Relaxed point defects in LiYTe2 (P-3m1)

Each is one defect in a periodic cell, named by the atoms that it adds and removes. Nearby atoms may have rearranged, and its site needn't be the most stable one. Unless it was free, the lattice is the bulk crystal's, which may come from another functional.

One interstitial H atom (HLi3Te6Y3), relaxed in r2SCAN with the lattice free:
13
Lattice="0.0001 0 7.3458 6.3392 3.6599 -0.0001 -6.3392 3.6599 0.0001" pbc="T T T"
Te -0.182 2.605 1.762
Te 4.298 2.605 1.762
Te 2.058 6.045 1.762
H 2.058 1.312 3.154
Y 0.125 0.195 3.645
Y 2.058 3.544 3.645
Y -2.348 3.855 3.645
Te -2.168 1.312 5.43
Te -0.055 4.972 5.43
Te 2.058 1.312 5.861
Li -2.093 3.709 7.293
Li 6.21 3.709 7.293
Li 2.058 3.838 7.293
